Relaxed crystal structures

IrSn2 (I4/mcm), relaxed in r2SCAN:
{"group": "I4/mcm", "cell": {"a": 6.444, "c": 5.734}, "sites": [["Ir", "4a", 0, 0, 0.25], ["Sn", "8h", 0.1599, 0.6599, 0]]}

IrSn2 (I4/mmm), relaxed in r2SCAN:
{"group": "I4/mmm", "cell": {"a": 4.531, "c": 12.69}, "sites": [["Ir", "4e", 0, 0, 0.1267], ["Sn", "4c", 0, 0.5, 0], ["Sn", "4d", 0, 0.5, 0.25]]}

CeIrN (P42/mmc), relaxed in r2SCAN:
{"group": "P4_2/mmc", "cell": {"a": 3.805, "c": 7.161}, "sites": [["Ce", "2e", 0, 0, 0.25], ["Ir", "2b", 0.5, 0.5, 0], ["N", "2c", 0, 0.5, 0]]}

BaThIr2N2 (P-4m2), relaxed in r2SCAN:
{"group": "P-4m2", "cell": {"a": 3.832, "c": 7.879}, "sites": [["Th", "1a", 0, 0, 0], ["Ba", "1d", 0, 0, 0.5], ["Ir", "2f", 0.5, 0.5, 0.2108], ["N", "2g", 0, 0.5, 0.2178]]}

ThIrC (P42/mmc), relaxed in r2SCAN:
{"group": "P4_2/mmc", "cell": {"a": 3.858, "c": 7.375}, "sites": [["Th", "2e", 0, 0, 0.25], ["Ir", "2b", 0.5, 0.5, 0], ["C", "2c", 0, 0.5, 0]]}
